Relaxed surfaces of NaTlSnO4 (Pnma)

Miller indices refer to the conventional cell with roughly a = 9.7 Å, b = 3.2 Å, c = 11.4 Å. A slab's termination, or an adsorbate's site, needn't be the most stable one. Unless it was free, the lattice is the bulk crystal's, which may come from another functional.

A (100) slab with H added as an adsorbate (1 H, 8 Na, 32 O, 8 Sn and 8 Tl atoms, net moment 0.5 μB), relaxed in r2SCAN with the first 14 atoms held:
57
Lattice="6.4294 0 0 0 11.4307 0 0 0 24.6741" pbc="T T F"
Na 0.789 3.87 6.58
Na 4.002 3.87 6.58
O 2.408 2.052 7.009
O 5.623 2.052 7.009
O 2.395 5.448 7.144
O 5.61 5.441 7.156
Tl 0.794 6.845 7.718
Tl 4.008 6.845 7.718
O 0.802 10.762 7.72
O 4.016 10.762 7.719
Sn 0.802 1.369 8.112
Sn 4.016 1.369 8.111
O 2.406 8.271 8.09
O 5.621 8.271 8.085
Sn 2.409 10.107 8.922
Sn 5.624 10.111 8.913
O 0.807 3.075 9.285
O 4.006 3.075 9.284
O 2.41 0.71 9.411
O 5.624 0.715 9.413
Tl 2.401 4.509 9.749
Tl 5.616 4.503 9.68
O 0.782 6.024 9.859
O 4.005 6.024 9.86
O 0.795 9.592 10.204
O 4.022 9.592 10.203
Na 5.605 7.519 10.821
Na 2.39 7.464 10.89
Na 0.778 1.637 11.19
Na 4.015 1.637 11.189
O 5.624 3.781 12.012
O 2.41 3.837 12.108
O 2.398 0.323 12.356
O 5.613 0.33 12.394
Tl 0.786 10.214 12.48
Tl 4.025 10.214 12.478
O 0.883 6.32 12.874
O 3.945 6.321 12.873
O 5.625 8.699 12.881
O 2.412 8.773 12.882
Sn 0.758 4.298 13.278
Sn 4.062 4.299 13.278
Sn 5.628 7.05 14.087
Sn 2.413 7.146 14.082
O 0.813 2.606 14.345
O 3.997 2.606 14.346
Tl 2.406 1.075 14.47
Tl 5.62 1.104 14.53
O 5.625 5.024 14.498
O 2.411 5.024 14.672
O 0.8 11.071 15.006
O 4.017 11.072 15.009
O 0.804 7.738 15.214
O 4.021 7.737 15.215
H 2.414 4.677 15.571
Na 5.622 9.555 15.615
Na 2.407 9.596 15.697

A (100) slab with H added as an adsorbate (1 H, 8 Na, 32 O, 8 Sn and 8 Tl atoms, net moment 0.5 μB), relaxed in r2SCAN with the first 14 atoms held:
57
Lattice="6.4294 0 0 0 11.4307 0 0 0 24.6741" pbc="T T F"
Na 0.789 3.87 6.58
Na 4.002 3.87 6.58
O 2.408 2.052 7.009
O 5.623 2.052 7.009
O 2.395 5.448 7.144
O 5.61 5.441 7.156
Tl 0.794 6.845 7.718
Tl 4.008 6.845 7.718
O 0.802 10.762 7.72
O 4.016 10.762 7.719
Sn 0.802 1.369 8.112
Sn 4.016 1.369 8.111
O 2.406 8.271 8.09
O 5.621 8.271 8.085
Sn 2.41 10.109 8.907
Sn 5.623 10.109 8.905
O 0.799 3.082 9.269
O 4.013 3.076 9.277
O 2.41 0.703 9.411
O 5.624 0.703 9.41
Tl 2.401 4.509 9.729
Tl 5.615 4.51 9.723
O 4 6.03 9.838
O 0.786 6.033 9.857
O 0.8 9.562 10.201
O 4.016 9.568 10.211
Na 2.387 7.513 10.828
Na 5.607 7.514 10.823
Na 0.789 1.75 11.246
Na 4.005 1.695 11.221
O 2.395 3.854 12.024
O 5.632 3.854 12.024
O 2.404 0.358 12.375
O 5.608 0.358 12.376
Tl 0.798 10.278 12.406
Tl 4.012 10.246 12.457
O 4.018 6.383 12.713
O 0.803 6.444 12.834
O 2.376 8.828 13.065
O 5.66 8.83 13.068
Sn 4.015 4.323 13.28
Sn 0.8 4.355 13.301
Sn 2.475 7.042 13.983
Sn 5.56 7.042 13.982
O 4.01 2.575 14.233
O 0.796 2.592 14.252
Tl 2.399 1.118 14.515
Tl 5.627 1.118 14.514
O 2.413 5.064 14.488
O 5.616 5.065 14.488
O 0.803 11.11 15.057
O 4.018 11.141 15.055
O 4.018 7.686 15.186
O 0.803 7.626 15.378
Na 2.453 9.604 15.523
Na 5.582 9.604 15.522
H 0.804 6.964 16.084

A (100) slab with H added as an adsorbate (1 H, 8 Na, 32 O, 8 Sn and 8 Tl atoms, net moment 1 μB), relaxed in r2SCAN with the first 14 atoms held:
57
Lattice="6.4294 0 0 0 11.4307 0 0 0 24.6741" pbc="T T F"
Na 0.789 3.87 6.58
Na 4.002 3.87 6.58
O 2.408 2.052 7.009
O 5.623 2.052 7.009
O 2.395 5.448 7.144
O 5.61 5.441 7.156
Tl 0.794 6.845 7.718
Tl 4.008 6.845 7.718
O 0.802 10.762 7.72
O 4.016 10.762 7.719
Sn 0.802 1.369 8.112
Sn 4.016 1.369 8.111
O 2.406 8.271 8.09
O 5.621 8.271 8.085
Sn 2.416 10.11 8.915
Sn 5.617 10.109 8.914
O 0.799 3.086 9.258
O 4.013 3.075 9.281
O 2.406 0.711 9.414
O 5.628 0.711 9.413
Tl 2.403 4.502 9.726
Tl 5.614 4.503 9.718
O 0.788 6.013 9.843
O 4.002 6.017 9.838
O 0.8 9.576 10.18
O 4.016 9.617 10.212
Na 2.403 7.47 10.905
Na 5.596 7.468 10.908
Na 0.782 1.71 11.195
Na 3.997 1.729 11.281
O 2.392 3.839 12.034
O 5.636 3.84 12.033
O 2.352 0.379 12.427
O 5.65 0.378 12.426
Tl 0.794 10.229 12.366
Tl 4.01 10.271 12.534
O 0.802 6.501 12.741
O 4.017 6.426 12.783
O 2.404 8.824 12.893
O 5.625 8.824 12.894
Sn 0.799 4.506 13.191
Sn 4.015 4.398 13.325
Sn 2.415 7.14 14.06
Sn 5.617 7.14 14.062
O 4.009 2.573 14.223
O 0.794 2.841 14.503
O 2.381 5.106 14.467
O 5.647 5.108 14.467
Tl 2.423 1.073 14.567
Tl 5.595 1.075 14.565
O 4.012 10.992 14.976
O 0.801 7.802 15.174
O 4.015 7.786 15.184
O 0.793 11.264 15.318
H 0.795 3.301 15.357
Na 2.377 9.565 15.7
Na 5.643 9.565 15.702

A (100) slab with H added as an adsorbate (1 H, 8 Na, 32 O, 8 Sn and 8 Tl atoms, net moment 1 μB), relaxed in r2SCAN with the first 14 atoms held:
57
Lattice="6.4294 0 0 0 11.4307 0 0 0 24.6741" pbc="T T F"
Na 0.789 3.87 6.58
Na 4.002 3.87 6.58
O 2.408 2.052 7.009
O 5.623 2.052 7.009
O 2.395 5.448 7.144
O 5.61 5.441 7.156
Tl 0.794 6.845 7.718
Tl 4.008 6.845 7.718
O 0.802 10.762 7.72
O 4.016 10.762 7.719
Sn 0.802 1.369 8.112
Sn 4.016 1.369 8.111
O 2.406 8.271 8.09
O 5.621 8.271 8.085
Sn 2.418 10.108 8.904
Sn 5.615 10.107 8.903
O 0.799 3.082 9.261
O 4.013 3.076 9.273
O 2.406 0.703 9.411
O 5.627 0.703 9.41
Tl 2.4 4.505 9.725
Tl 5.617 4.506 9.72
O 0.79 6.026 9.829
O 4.004 6.023 9.83
O 0.8 9.546 10.158
O 4.016 9.606 10.206
Na 2.408 7.435 10.933
Na 5.597 7.432 10.937
Na 0.783 1.797 11.3
Na 3.999 1.77 11.311
O 2.391 3.922 11.985
O 5.632 3.922 11.985
Tl 0.794 10.21 12.287
O 2.358 0.329 12.424
O 5.648 0.329 12.423
Tl 4.009 10.257 12.499
O 0.798 6.481 12.786
O 4.015 6.485 12.78
O 2.394 8.848 12.938
O 5.632 8.849 12.943
Sn 0.797 4.444 13.27
Sn 4.012 4.452 13.255
O 4.006 2.612 14.029
O 0.795 2.592 14.142
Sn 2.402 7.135 14.081
Sn 5.625 7.134 14.083
Tl 2.413 1.187 14.518
Tl 5.604 1.193 14.517
O 2.404 5.101 14.466
O 5.621 5.099 14.468
O 4.013 11.17 15.035
O 0.799 7.824 15.194
O 4.014 7.809 15.192
Na 2.434 9.577 15.716
Na 5.602 9.583 15.702
O 0.808 11.253 15.903
H 0.802 0.324 16.729

A (100) slab (8 Na, 32 O, 8 Sn and 8 Tl atoms), relaxed in r2SCAN with the first 14 atoms held:
56
Lattice="6.4294 0 0 0 11.4307 0 0 0 24.6741" pbc="T T F"
Na 0.789 3.87 6.58
Na 4.002 3.87 6.58
O 2.408 2.052 7.009
O 5.623 2.052 7.009
O 2.395 5.448 7.144
O 5.61 5.441 7.156
Tl 0.794 6.845 7.718
Tl 4.008 6.845 7.718
O 0.802 10.762 7.72
O 4.016 10.762 7.719
Sn 0.802 1.369 8.112
Sn 4.016 1.369 8.111
O 2.406 8.271 8.09
O 5.621 8.271 8.085
Sn 2.41 10.11 8.918
Sn 5.623 10.109 8.917
O 0.799 3.084 9.261
O 4.013 3.084 9.261
O 2.41 0.712 9.404
O 5.623 0.712 9.404
Tl 2.403 4.5 9.73
Tl 5.617 4.501 9.724
O 0.792 6.017 9.83
O 4.005 6.017 9.83
O 0.8 9.587 10.194
O 4.016 9.585 10.193
Na 2.396 7.445 10.916
Na 5.611 7.442 10.919
Na 0.792 1.731 11.264
Na 4.007 1.731 11.26
O 2.407 3.873 11.984
O 5.621 3.875 11.983
O 2.401 0.302 12.349
O 5.618 0.302 12.349
Tl 0.797 10.219 12.447
Tl 4.012 10.216 12.45
O 0.8 6.43 12.774
O 4.015 6.43 12.774
O 2.405 8.801 12.915
O 5.622 8.801 12.915
Sn 0.8 4.398 13.26
Sn 4.015 4.396 13.261
O 0.798 2.556 14.085
O 4.013 2.557 14.089
Sn 2.408 7.087 14.065
Sn 5.622 7.087 14.066
Tl 2.403 1.131 14.461
Tl 5.618 1.131 14.462
O 2.408 5.05 14.458
O 5.622 5.05 14.458
O 0.793 11.165 15.034
O 4.008 11.166 15.034
O 0.8 7.768 15.17
O 4.015 7.771 15.169
Na 2.399 9.589 15.603
Na 5.618 9.59 15.603
